Relaxed structures from a DFT study of an adlayer of C2H5 on Al-terminated γ-TiAl(110)

They can include metastable forms and reference structures, such as a clean host or a free molecule. Learned potentials proposed many of the starting structures, and made any amorphous part.

A slab (Al48C2H5Ti36), relaxed in rev-vdW-DF2 with the first 48 atoms held:
91
Lattice="12.1905 0 0 -4.0635 11.2331 0 0 0 27.5" pbc="T T F"
Al 0 1.404 6
Al 4.064 1.404 6
Al 8.127 1.404 6
Al 0 4.212 6
Al 4.064 4.212 6
Al 8.127 4.212 6
Al 0 7.021 6
Al 4.064 7.021 6
Al 8.127 7.021 6
Al 0 9.829 6
Al 4.064 9.829 6
Al 8.127 9.829 6
Ti 2.032 0 7.404
Ti 6.095 0 7.404
Ti 10.159 0 7.404
Ti 2.032 2.808 7.404
Ti 6.095 2.808 7.404
Ti 10.159 2.808 7.404
Ti -2.032 5.617 7.404
Ti 2.032 5.617 7.404
Ti 6.095 5.617 7.404
Ti -2.032 8.425 7.404
Ti 2.032 8.425 7.404
Ti 6.095 8.425 7.404
Al 0 1.404 8.808
Al 4.064 1.404 8.808
Al 8.127 1.404 8.808
Al 0 4.212 8.808
Al 4.064 4.212 8.808
Al 8.127 4.212 8.808
Al 0 7.021 8.808
Al 4.064 7.021 8.808
Al 8.127 7.021 8.808
Al 0 9.829 8.808
Al 4.064 9.829 8.808
Al 8.127 9.829 8.808
Ti 2.032 0 10.212
Ti 6.095 0 10.212
Ti 10.159 0 10.212
Ti 2.032 2.808 10.212
Ti 6.095 2.808 10.212
Ti 10.159 2.808 10.212
Ti -2.032 5.617 10.212
Ti 2.032 5.617 10.212
Ti 6.095 5.617 10.212
Ti -2.032 8.425 10.212
Ti 2.032 8.425 10.212
Ti 6.095 8.425 10.212
Al 0.002 1.417 11.621
Al 4.062 1.396 11.638
Al 8.127 1.396 11.638
Al 0.004 4.219 11.632
Al 4.064 4.212 11.633
Al 8.123 4.205 11.632
Al 0 7.028 11.638
Al 4.065 7.028 11.638
Al 8.126 7.008 11.62
Al -0.007 9.828 11.645
Al 4.071 9.829 11.644
Al 8.127 9.829 11.641
Ti 1.999 0.005 13.046
Ti 10.191 0.005 13.043
Ti 2.043 2.814 13.039
Ti 6.09 2.795 13.049
Ti 10.153 2.812 13.037
Ti -2.027 5.613 13.037
Ti 2.038 5.629 13.049
Ti 6.085 5.61 13.038
Ti -2.065 8.419 13.044
Ti 6.128 8.419 13.044
Ti 2.032 8.435 13.072
Ti 2.033 11.222 13.072
Al 0.002 1.444 14.339
Al 8.124 6.978 14.338
Al 4.049 1.393 14.369
Al 8.142 1.397 14.368
Al 0.005 4.222 14.358
Al 4.064 4.212 14.368
Al 8.122 4.203 14.358
Al -0.016 7.027 14.369
Al 4.081 7.03 14.37
Al -0.057 9.827 14.385
Al 4.121 9.829 14.385
Al 8.124 9.829 14.714
C 8.122 9.84 16.728
H -3.152 10.374 17.038
H 7.27 10.472 17.038
H 8.899 7.83 17.126
H 7.123 7.931 17.13
C 8.045 8.471 17.408
H 8.054 8.544 18.509

A slab (Al48C2H5Ti36), relaxed in rev-vdW-DF2 with the first 48 atoms held:
91
Lattice="12.1905 0 0 -4.0635 11.2331 0 0 0 27.5" pbc="T T F"
Al 0 1.404 6
Al 4.064 1.404 6
Al 8.127 1.404 6
Al 0 4.212 6
Al 4.064 4.212 6
Al 8.127 4.212 6
Al 0 7.021 6
Al 4.064 7.021 6
Al 8.127 7.021 6
Al 0 9.829 6
Al 4.064 9.829 6
Al 8.127 9.829 6
Ti 2.032 0 7.404
Ti 6.095 0 7.404
Ti 10.159 0 7.404
Ti 2.032 2.808 7.404
Ti 6.095 2.808 7.404
Ti 10.159 2.808 7.404
Ti -2.032 5.617 7.404
Ti 2.032 5.617 7.404
Ti 6.095 5.617 7.404
Ti -2.032 8.425 7.404
Ti 2.032 8.425 7.404
Ti 6.095 8.425 7.404
Al 0 1.404 8.808
Al 4.064 1.404 8.808
Al 8.127 1.404 8.808
Al 0 4.212 8.808
Al 4.064 4.212 8.808
Al 8.127 4.212 8.808
Al 0 7.021 8.808
Al 4.064 7.021 8.808
Al 8.127 7.021 8.808
Al 0 9.829 8.808
Al 4.064 9.829 8.808
Al 8.127 9.829 8.808
Ti 2.032 0 10.212
Ti 6.095 0 10.212
Ti 10.159 0 10.212
Ti 2.032 2.808 10.212
Ti 6.095 2.808 10.212
Ti 10.159 2.808 10.212
Ti -2.032 5.617 10.212
Ti 2.032 5.617 10.212
Ti 6.095 5.617 10.212
Ti -2.032 8.425 10.212
Ti 2.032 8.425 10.212
Ti 6.095 8.425 10.212
Al 0.006 1.404 11.644
Al 4.063 1.404 11.64
Al 8.121 1.404 11.643
Al 0 4.205 11.638
Al 4.065 4.225 11.621
Al 8.126 4.204 11.638
Al -0.003 7.014 11.632
Al 4.067 7.027 11.632
Al 8.127 7.021 11.633
Al -0.001 9.816 11.621
Al 4.063 9.837 11.637
Al 8.128 9.837 11.638
Ti 2.062 2.813 13.042
Ti 6.063 2.813 13.044
Ti 2.027 5.62 13.038
Ti 6.107 5.622 13.038
Ti 10.153 5.604 13.049
Ti -2.043 8.419 13.039
Ti 2.038 8.421 13.037
Ti 6.101 8.438 13.048
Ti -2.002 11.228 13.043
Ti 2 11.228 13.042
Ti 10.157 0.011 13.072
Ti 10.158 2.798 13.072
Al 4.069 4.251 14.336
Al 0.001 9.79 14.335
Al 0.056 1.405 14.386
Al 8.068 1.403 14.386
Al 0.014 4.206 14.369
Al 8.112 4.202 14.369
Al -0.005 7.012 14.358
Al 4.069 7.029 14.358
Al 8.127 7.021 14.368
Al 4.05 9.836 14.368
Al 8.142 9.839 14.369
Al 4.054 1.404 14.711
C 4.056 1.398 16.729
H 3.452 0.529 17.049
H 6.005 0.459 17.072
H 6.051 2.229 17.081
H 3.499 2.293 17.058
C 5.443 1.358 17.376
H 5.389 1.354 18.478

A slab (Al48C2H5Ti36), relaxed in rev-vdW-DF2 with the first 48 atoms held:
91
Lattice="12.1905 0 0 -4.0635 11.2331 0 0 0 27.5" pbc="T T F"
Al 0 1.404 6
Al 4.064 1.404 6
Al 8.127 1.404 6
Al 0 4.212 6
Al 4.064 4.212 6
Al 8.127 4.212 6
Al 0 7.021 6
Al 4.064 7.021 6
Al 8.127 7.021 6
Al 0 9.829 6
Al 4.064 9.829 6
Al 8.127 9.829 6
Ti 2.032 0 7.404
Ti 6.095 0 7.404
Ti 10.159 0 7.404
Ti 2.032 2.808 7.404
Ti 6.095 2.808 7.404
Ti 10.159 2.808 7.404
Ti -2.032 5.617 7.404
Ti 2.032 5.617 7.404
Ti 6.095 5.617 7.404
Ti -2.032 8.425 7.404
Ti 2.032 8.425 7.404
Ti 6.095 8.425 7.404
Al 0 1.404 8.808
Al 4.064 1.404 8.808
Al 8.127 1.404 8.808
Al 0 4.212 8.808
Al 4.064 4.212 8.808
Al 8.127 4.212 8.808
Al 0 7.021 8.808
Al 4.064 7.021 8.808
Al 8.127 7.021 8.808
Al 0 9.829 8.808
Al 4.064 9.829 8.808
Al 8.127 9.829 8.808
Ti 2.032 0 10.212
Ti 6.095 0 10.212
Ti 10.159 0 10.212
Ti 2.032 2.808 10.212
Ti 6.095 2.808 10.212
Ti 10.159 2.808 10.212
Ti -2.032 5.617 10.212
Ti 2.032 5.617 10.212
Ti 6.095 5.617 10.212
Ti -2.032 8.425 10.212
Ti 2.032 8.425 10.212
Ti 6.095 8.425 10.212
Al 0.004 1.41 11.632
Al 4.064 1.404 11.633
Al 8.123 1.398 11.632
Al 0 4.22 11.638
Al 4.064 4.22 11.638
Al 8.126 4.199 11.62
Al -0.006 7.02 11.644
Al 4.07 7.021 11.644
Al 8.127 7.021 11.64
Al -0.001 9.821 11.638
Al 4.064 9.821 11.638
Al 8.129 9.842 11.621
Ti 2.043 0.006 13.038
Ti 10.154 0.003 13.038
Ti 2.037 2.821 13.048
Ti 6.084 2.803 13.04
Ti 10.165 2.804 13.037
Ti 6.125 5.612 13.043
Ti 10.127 5.611 13.042
Ti -2.064 8.43 13.044
Ti 6.125 8.43 13.042
Ti 2.026 11.221 13.049
Ti 2.03 5.627 13.072
Ti 2.032 8.414 13.072
Al 8.128 4.173 14.335
Al 8.132 9.867 14.336
Al 0.005 1.413 14.358
Al 4.064 1.404 14.368
Al 8.123 1.395 14.358
Al -0.014 4.219 14.368
Al 4.079 4.223 14.369
Al -0.058 7.02 14.386
Al 4.12 7.021 14.387
Al -0.015 9.818 14.369
Al 4.078 9.822 14.369
Al 8.12 7.02 14.711
C 8.117 7.014 16.728
H 7.53 6.134 17.047
H -2.108 6.114 17.079
H -2.096 7.885 17.085
H 7.541 7.898 17.054
C 9.502 7.002 17.38
H 9.445 6.999 18.481

A slab (Al48C2H5Ti36), relaxed in rev-vdW-DF2 with the first 48 atoms held:
91
Lattice="12.1905 0 0 -4.0635 11.2331 0 0 0 27.5" pbc="T T F"
Al 0 1.404 6
Al 4.064 1.404 6
Al 8.127 1.404 6
Al 0 4.212 6
Al 4.064 4.212 6
Al 8.127 4.212 6
Al 0 7.021 6
Al 4.064 7.021 6
Al 8.127 7.021 6
Al 0 9.829 6
Al 4.064 9.829 6
Al 8.127 9.829 6
Ti 2.032 0 7.404
Ti 6.095 0 7.404
Ti 10.159 0 7.404
Ti 2.032 2.808 7.404
Ti 6.095 2.808 7.404
Ti 10.159 2.808 7.404
Ti -2.032 5.617 7.404
Ti 2.032 5.617 7.404
Ti 6.095 5.617 7.404
Ti -2.032 8.425 7.404
Ti 2.032 8.425 7.404
Ti 6.095 8.425 7.404
Al 0 1.404 8.808
Al 4.064 1.404 8.808
Al 8.127 1.404 8.808
Al 0 4.212 8.808
Al 4.064 4.212 8.808
Al 8.127 4.212 8.808
Al 0 7.021 8.808
Al 4.064 7.021 8.808
Al 8.127 7.021 8.808
Al 0 9.829 8.808
Al 4.064 9.829 8.808
Al 8.127 9.829 8.808
Ti 2.032 0 10.212
Ti 6.095 0 10.212
Ti 10.159 0 10.212
Ti 2.032 2.808 10.212
Ti 6.095 2.808 10.212
Ti 10.159 2.808 10.212
Ti -2.032 5.617 10.212
Ti 2.032 5.617 10.212
Ti 6.095 5.617 10.212
Ti -2.032 8.425 10.212
Ti 2.032 8.425 10.212
Ti 6.095 8.425 10.212
Al 0.007 1.405 11.644
Al 4.064 1.404 11.641
Al 8.12 1.404 11.644
Al 0.001 4.205 11.638
Al 4.065 4.225 11.62
Al 8.126 4.205 11.638
Al -0.004 7.014 11.632
Al 4.067 7.027 11.632
Al 8.127 7.021 11.633
Al -0.001 9.816 11.621
Al 4.063 9.837 11.638
Al 8.128 9.837 11.638
Ti 2.065 2.814 13.043
Ti 6.062 2.814 13.045
Ti 2.027 5.62 13.037
Ti 6.106 5.623 13.038
Ti 10.153 5.604 13.049
Ti -2.043 8.419 13.039
Ti 2.038 8.421 13.037
Ti 6.101 8.438 13.048
Ti -1.999 11.228 13.046
Ti 1.999 11.228 13.044
Ti 10.158 0.011 13.071
Ti 10.159 2.798 13.072
Al 4.066 4.255 14.338
Al -0.002 9.788 14.339
Al 0.057 1.406 14.385
Al 8.07 1.404 14.385
Al 0.016 4.206 14.369
Al 8.11 4.202 14.37
Al -0.004 7.011 14.358
Al 4.068 7.03 14.358
Al 8.127 7.021 14.368
Al 4.049 9.836 14.368
Al 8.142 9.84 14.369
Al 4.064 1.403 14.714
C 4.063 1.392 16.728
H 3.19 0.79 17.038
H 4.96 0.826 17.038
H 3.133 3.335 17.129
H 4.912 3.372 17.128
C 4.035 2.763 17.409
H 4.037 2.688 18.51

A slab (Al48C2H5Ti36), relaxed in rev-vdW-DF2 with the first 48 atoms held:
91
Lattice="12.1905 0 0 -4.0635 11.2331 0 0 0 27.5" pbc="T T F"
Al 0 1.404 6
Al 4.064 1.404 6
Al 8.127 1.404 6
Al 0 4.212 6
Al 4.064 4.212 6
Al 8.127 4.212 6
Al 0 7.021 6
Al 4.064 7.021 6
Al 8.127 7.021 6
Al 0 9.829 6
Al 4.064 9.829 6
Al 8.127 9.829 6
Ti 2.032 0 7.404
Ti 6.095 0 7.404
Ti 10.159 0 7.404
Ti 2.032 2.808 7.404
Ti 6.095 2.808 7.404
Ti 10.159 2.808 7.404
Ti -2.032 5.617 7.404
Ti 2.032 5.617 7.404
Ti 6.095 5.617 7.404
Ti -2.032 8.425 7.404
Ti 2.032 8.425 7.404
Ti 6.095 8.425 7.404
Al 0 1.404 8.808
Al 4.064 1.404 8.808
Al 8.127 1.404 8.808
Al 0 4.212 8.808
Al 4.064 4.212 8.808
Al 8.127 4.212 8.808
Al 0 7.021 8.808
Al 4.064 7.021 8.808
Al 8.127 7.021 8.808
Al 0 9.829 8.808
Al 4.064 9.829 8.808
Al 8.127 9.829 8.808
Ti 2.032 0 10.212
Ti 6.095 0 10.212
Ti 10.159 0 10.212
Ti 2.032 2.808 10.212
Ti 6.095 2.808 10.212
Ti 10.159 2.808 10.212
Ti -2.032 5.617 10.212
Ti 2.032 5.617 10.212
Ti 6.095 5.617 10.212
Ti -2.032 8.425 10.212
Ti 2.032 8.425 10.212
Ti 6.095 8.425 10.212
Al 0.006 1.404 11.644
Al 4.063 1.404 11.64
Al 8.121 1.404 11.643
Al 0 4.205 11.638
Al 4.065 4.225 11.621
Al 8.126 4.205 11.637
Al -0.003 7.014 11.632
Al 4.067 7.027 11.632
Al 8.127 7.021 11.633
Al -0.001 9.816 11.621
Al 4.063 9.837 11.637
Al 8.128 9.837 11.638
Ti 2.062 2.812 13.043
Ti 6.064 2.813 13.043
Ti 2.027 5.619 13.038
Ti 6.107 5.622 13.038
Ti 10.153 5.604 13.049
Ti -2.042 8.419 13.04
Ti 2.038 8.42 13.037
Ti 6.101 8.437 13.048
Ti -2.001 11.228 13.044
Ti 2 11.227 13.042
Ti 10.157 0.01 13.072
Ti 10.158 2.797 13.072
Al 4.069 4.251 14.336
Al 0.001 9.79 14.336
Al 0.056 1.405 14.386
Al 8.068 1.403 14.386
Al 0.014 4.205 14.369
Al 8.112 4.202 14.368
Al -0.004 7.011 14.358
Al 4.069 7.029 14.358
Al 8.127 7.021 14.368
Al 4.05 9.836 14.368
Al 8.142 9.839 14.369
Al 4.059 1.403 14.711
C 4.062 1.411 16.728
H 3.407 2.244 17.044
H 3.559 0.485 17.062
H 6.101 0.699 17.087
H 5.953 2.463 17.068
C 5.443 1.535 17.377
H 5.387 1.542 18.479

A slab (Al48C6H15Ti36), relaxed in rev-vdW-DF2 with the first 48 atoms held:
105
Lattice="12.1905 0 0 -4.0635 11.2331 0 0 0 27.5" pbc="T T F"
Al 0 1.404 6
Al 4.064 1.404 6
Al 8.127 1.404 6
Al 0 4.212 6
Al 4.064 4.212 6
Al 8.127 4.212 6
Al 0 7.021 6
Al 4.064 7.021 6
Al 8.127 7.021 6
Al 0 9.829 6
Al 4.064 9.829 6
Al 8.127 9.829 6
Ti 2.032 0 7.404
Ti 6.095 0 7.404
Ti 10.159 0 7.404
Ti 2.032 2.808 7.404
Ti 6.095 2.808 7.404
Ti 10.159 2.808 7.404
Ti -2.032 5.617 7.404
Ti 2.032 5.617 7.404
Ti 6.095 5.617 7.404
Ti -2.032 8.425 7.404
Ti 2.032 8.425 7.404
Ti 6.095 8.425 7.404
Al 0 1.404 8.808
Al 4.064 1.404 8.808
Al 8.127 1.404 8.808
Al 0 4.212 8.808
Al 4.064 4.212 8.808
Al 8.127 4.212 8.808
Al 0 7.021 8.808
Al 4.064 7.021 8.808
Al 8.127 7.021 8.808
Al 0 9.829 8.808
Al 4.064 9.829 8.808
Al 8.127 9.829 8.808
Ti 2.032 0 10.212
Ti 6.095 0 10.212
Ti 10.159 0 10.212
Ti 2.032 2.808 10.212
Ti 6.095 2.808 10.212
Ti 10.159 2.808 10.212
Ti -2.032 5.617 10.212
Ti 2.032 5.617 10.212
Ti 6.095 5.617 10.212
Ti -2.032 8.425 10.212
Ti 2.032 8.425 10.212
Ti 6.095 8.425 10.212
Al 0.001 1.403 11.625
Al 4.064 1.401 11.625
Al 8.127 1.401 11.625
Al 0 4.213 11.625
Al 4.064 4.213 11.625
Al 8.127 4.212 11.625
Al 0 7.023 11.626
Al 4.063 7.023 11.626
Al 8.127 7.023 11.623
Al 0 9.829 11.659
Al 4.064 9.829 11.659
Al 8.127 9.83 11.657
Ti 2.033 2.806 13.031
Ti 6.095 2.803 13.032
Ti 10.158 2.805 13.031
Ti -2.033 5.62 13.032
Ti 2.032 5.622 13.032
Ti 6.096 5.62 13.031
Ti 2.031 0.001 13.055
Ti 10.159 0.002 13.055
Ti -2.036 8.425 13.055
Ti 2.031 8.426 13.064
Ti 6.098 8.425 13.055
Ti 2.032 11.232 13.06
Al 0.002 1.425 14.335
Al 4.065 1.423 14.336
Al 8.127 1.424 14.336
Al -0.004 7.002 14.336
Al 4.066 7.002 14.336
Al 8.126 7.001 14.335
Al 0 4.213 14.351
Al 4.064 4.213 14.351
Al 8.127 4.212 14.351
Al -0.013 9.828 14.731
Al 4.08 9.828 14.73
Al 8.13 9.833 14.729
C -0.041 9.824 16.748
C 4.101 9.824 16.748
C 8.124 9.835 16.746
H -0.915 9.219 17.05
H 3.072 0.529 17.132
H 9.121 0.526 17.132
H 4.85 0.582 17.143
H 7.343 0.585 17.141
H 7.226 7.872 17.131
H 9.006 7.867 17.141
H 4.972 9.216 17.053
H 0.853 9.265 17.076
H 3.203 9.269 17.073
H -3.181 10.413 17.064
H 7.241 10.42 17.059
C 8.116 8.46 17.418
C -0.087 11.198 17.42
C 4.151 11.198 17.42
H 8.11 8.528 18.52
H -0.089 11.13 18.522
H 4.152 11.131 18.522

A slab (Al48C6H15Ti36), relaxed in rev-vdW-DF2 with the first 48 atoms held:
105
Lattice="12.1905 0 0 -4.0635 11.2331 0 0 0 27.5" pbc="T T F"
Al 0 1.404 6
Al 4.064 1.404 6
Al 8.127 1.404 6
Al 0 4.212 6
Al 4.064 4.212 6
Al 8.127 4.212 6
Al 0 7.021 6
Al 4.064 7.021 6
Al 8.127 7.021 6
Al 0 9.829 6
Al 4.064 9.829 6
Al 8.127 9.829 6
Ti 2.032 0 7.404
Ti 6.095 0 7.404
Ti 10.159 0 7.404
Ti 2.032 2.808 7.404
Ti 6.095 2.808 7.404
Ti 10.159 2.808 7.404
Ti -2.032 5.617 7.404
Ti 2.032 5.617 7.404
Ti 6.095 5.617 7.404
Ti -2.032 8.425 7.404
Ti 2.032 8.425 7.404
Ti 6.095 8.425 7.404
Al 0 1.404 8.808
Al 4.064 1.404 8.808
Al 8.127 1.404 8.808
Al 0 4.212 8.808
Al 4.064 4.212 8.808
Al 8.127 4.212 8.808
Al 0 7.021 8.808
Al 4.064 7.021 8.808
Al 8.127 7.021 8.808
Al 0 9.829 8.808
Al 4.064 9.829 8.808
Al 8.127 9.829 8.808
Ti 2.032 0 10.212
Ti 6.095 0 10.212
Ti 10.159 0 10.212
Ti 2.032 2.808 10.212
Ti 6.095 2.808 10.212
Ti 10.159 2.808 10.212
Ti -2.032 5.617 10.212
Ti 2.032 5.617 10.212
Ti 6.095 5.617 10.212
Ti -2.032 8.425 10.212
Ti 2.032 8.425 10.212
Ti 6.095 8.425 10.212
Al 0 1.419 11.624
Al 4.062 1.394 11.642
Al 8.129 1.396 11.603
Al -0.001 4.222 11.637
Al 4.064 4.203 11.637
Al 8.127 4.213 11.627
Al 0.002 7.031 11.642
Al 4.064 7.007 11.624
Al 8.125 7.029 11.602
Al 0.001 9.829 11.649
Al 4.067 9.822 11.642
Al 8.125 9.836 11.642
Ti 10.163 0.011 13.022
Ti 6.114 2.78 13.026
Ti 10.131 2.82 13.016
Ti 6.12 5.605 13.014
Ti 10.138 5.645 13.028
Ti 6.093 8.413 13.022
Ti 2.01 0.012 13.068
Ti 2.031 2.805 13.07
Ti 2.032 5.62 13.07
Ti -2.052 8.436 13.05
Ti 2.054 8.414 13.069
Ti 2.054 11.222 13.052
Al -0.039 1.439 14.337
Al 8.153 1.397 14.292
Al 4.103 6.987 14.337
Al 8.105 7.029 14.291
Al 4.079 1.389 14.372
Al -0.058 4.228 14.375
Al 4.12 4.197 14.374
Al -0.015 7.035 14.371
Al 0 9.829 14.393
Al 8.119 4.213 14.684
Al 4.306 9.816 14.758
Al 7.885 9.841 14.757
C 8.096 4.217 16.703
C 8.107 9.784 16.756
C 4.103 9.872 16.759
H 7.417 0.677 17.045
H 7.493 3.346 17.017
H 7.529 5.111 17.018
H 8.846 7.738 17.028
H 3.144 9.382 17.003
H -3.119 10.269 16.989
H 10.045 3.29 17.079
H 10.081 5.062 17.079
H 9.185 0.542 17.163
H 7.081 7.891 17.177
H 4.898 9.22 17.167
H 7.321 10.44 17.174
C 8.238 0.028 17.399
C 9.473 4.188 17.369
C 8.037 8.395 17.397
H 9.402 4.189 18.47
H 8.137 8.431 18.496
H 4.094 11.224 18.5

A slab (Al48C6H15Ti36), relaxed in rev-vdW-DF2 with the first 48 atoms held:
105
Lattice="12.1905 0 0 -4.0635 11.2331 0 0 0 27.5" pbc="T T F"
Al 0 1.404 6
Al 4.064 1.404 6
Al 8.127 1.404 6
Al 0 4.212 6
Al 4.064 4.212 6
Al 8.127 4.212 6
Al 0 7.021 6
Al 4.064 7.021 6
Al 8.127 7.021 6
Al 0 9.829 6
Al 4.064 9.829 6
Al 8.127 9.829 6
Ti 2.032 0 7.404
Ti 6.095 0 7.404
Ti 10.159 0 7.404
Ti 2.032 2.808 7.404
Ti 6.095 2.808 7.404
Ti 10.159 2.808 7.404
Ti -2.032 5.617 7.404
Ti 2.032 5.617 7.404
Ti 6.095 5.617 7.404
Ti -2.032 8.425 7.404
Ti 2.032 8.425 7.404
Ti 6.095 8.425 7.404
Al 0 1.404 8.808
Al 4.064 1.404 8.808
Al 8.127 1.404 8.808
Al 0 4.212 8.808
Al 4.064 4.212 8.808
Al 8.127 4.212 8.808
Al 0 7.021 8.808
Al 4.064 7.021 8.808
Al 8.127 7.021 8.808
Al 0 9.829 8.808
Al 4.064 9.829 8.808
Al 8.127 9.829 8.808
Ti 2.032 0 10.212
Ti 6.095 0 10.212
Ti 10.159 0 10.212
Ti 2.032 2.808 10.212
Ti 6.095 2.808 10.212
Ti 10.159 2.808 10.212
Ti -2.032 5.617 10.212
Ti 2.032 5.617 10.212
Ti 6.095 5.617 10.212
Ti -2.032 8.425 10.212
Ti 2.032 8.425 10.212
Ti 6.095 8.425 10.212
Al 0.001 4.21 11.625
Al 4.064 4.21 11.625
Al 8.127 4.21 11.625
Al 0 7.02 11.625
Al 4.063 7.02 11.625
Al 8.127 7.02 11.625
Al 0 9.831 11.624
Al 4.063 9.831 11.624
Al 8.127 9.831 11.624
Al 0.002 1.404 11.658
Al 4.065 1.404 11.658
Al 8.129 1.404 11.658
Ti 2.03 5.613 13.031
Ti 6.094 5.613 13.031
Ti 10.157 5.613 13.031
Ti -2.032 8.429 13.032
Ti 2.031 8.429 13.031
Ti 6.095 8.429 13.031
Ti 2.037 -0.001 13.056
Ti 6.1 0 13.055
Ti 10.164 -0.001 13.056
Ti 2.038 2.807 13.058
Ti 6.101 2.807 13.058
Ti 10.164 2.807 13.058
Al -0.002 4.231 14.335
Al 4.062 4.231 14.335
Al 8.125 4.231 14.335
Al -0.002 9.809 14.336
Al 4.061 9.809 14.336
Al 8.125 9.809 14.336
Al -0.001 7.021 14.351
Al 4.063 7.021 14.351
Al 8.126 7.021 14.351
Al -0.018 1.404 14.729
Al 4.053 1.405 14.729
Al 8.106 1.404 14.729
C 0.045 1.401 16.745
C 4.112 1.401 16.745
C 8.173 1.399 16.745
H 0.755 2.193 17.046
H 4.82 2.194 17.047
H 8.885 2.189 17.044
H 3.116 1.729 17.093
H 7.179 1.728 17.096
H 11.241 1.729 17.094
H -0.27 10.497 17.125
H 3.794 10.493 17.119
H 7.856 10.496 17.123
H -2.626 10.976 17.081
H 1.439 10.975 17.081
H 5.501 10.974 17.081
C 0.434 0.071 17.395
C 4.499 0.072 17.396
C 8.561 0.068 17.395
H 0.435 0.124 18.498
H 4.501 0.126 18.499
H 8.561 0.12 18.497

A slab (Al48C6H15Ti36), relaxed in rev-vdW-DF2 with the first 48 atoms held:
105
Lattice="12.1905 0 0 -4.0635 11.2331 0 0 0 27.5" pbc="T T F"
Al 0 1.404 6
Al 4.064 1.404 6
Al 8.127 1.404 6
Al 0 4.212 6
Al 4.064 4.212 6
Al 8.127 4.212 6
Al 0 7.021 6
Al 4.064 7.021 6
Al 8.127 7.021 6
Al 0 9.829 6
Al 4.064 9.829 6
Al 8.127 9.829 6
Ti 2.032 0 7.404
Ti 6.095 0 7.404
Ti 10.159 0 7.404
Ti 2.032 2.808 7.404
Ti 6.095 2.808 7.404
Ti 10.159 2.808 7.404
Ti -2.032 5.617 7.404
Ti 2.032 5.617 7.404
Ti 6.095 5.617 7.404
Ti -2.032 8.425 7.404
Ti 2.032 8.425 7.404
Ti 6.095 8.425 7.404
Al 0 1.404 8.808
Al 4.064 1.404 8.808
Al 8.127 1.404 8.808
Al 0 4.212 8.808
Al 4.064 4.212 8.808
Al 8.127 4.212 8.808
Al 0 7.021 8.808
Al 4.064 7.021 8.808
Al 8.127 7.021 8.808
Al 0 9.829 8.808
Al 4.064 9.829 8.808
Al 8.127 9.829 8.808
Ti 2.032 0 10.212
Ti 6.095 0 10.212
Ti 10.159 0 10.212
Ti 2.032 2.808 10.212
Ti 6.095 2.808 10.212
Ti 10.159 2.808 10.212
Ti -2.032 5.617 10.212
Ti 2.032 5.617 10.212
Ti 6.095 5.617 10.212
Ti -2.032 8.425 10.212
Ti 2.032 8.425 10.212
Ti 6.095 8.425 10.212
Al 0.01 1.399 11.614
Al 4.066 1.419 11.627
Al 0.007 4.218 11.608
Al 4.064 4.219 11.635
Al 8.122 4.189 11.639
Al 0.007 7.034 11.61
Al 4.063 7.031 11.647
Al 8.125 7.005 11.625
Al 8.138 9.816 11.616
Al 8.113 1.389 11.699
Al 4.055 9.839 11.654
Al 0.001 9.851 11.65
Ti 2.021 0.001 13.036
Ti 1.996 2.839 13.04
Ti 10.194 2.806 13.002
Ti -2.009 5.611 12.99
Ti 2.003 5.652 13.02
Ti -2.022 8.423 13.002
Ti 6.142 8.4 13.047
Ti 6.148 11.2 13.022
Ti 6.068 2.795 13.132
Ti 6.108 5.574 13.075
Ti 1.983 8.491 13.084
Ti 6.021 0.029 13.169
Al -0.01 4.223 14.336
Al 8.241 4.189 14.344
Al 3.977 4.268 14.34
Al -0.025 7.008 14.318
Al 8.172 6.992 14.348
Al -0.004 1.399 14.369
Al 3.892 1.458 14.357
Al 4.052 7.048 14.35
Al 4.136 9.833 14.351
Al 8.182 9.811 14.364
Al -0.176 9.804 14.705
H 6.623 2.299 14.988
H 6.46 0.48 15.106
Al 9.164 1.392 15.059
C 5.855 1.451 15.106
C 5.406 1.635 16.589
C -0.181 9.752 16.731
H 4.375 1.294 16.79
H 5.452 2.701 16.856
C 8.909 1.379 17.04
H 0.026 7.589 17.036
H -1.657 8.152 17.007
H 0.837 9.995 17.084
H -0.844 10.563 17.085
H 6.051 1.067 17.276
H 8.103 2.072 17.333
C -0.639 8.422 17.335
H 3.731 10.743 17.347
H 9.841 1.849 17.412
H 5.486 10.556 17.443
C 8.72 0.005 17.692
H -0.64 8.438 18.439
H 8.662 0.066 18.791
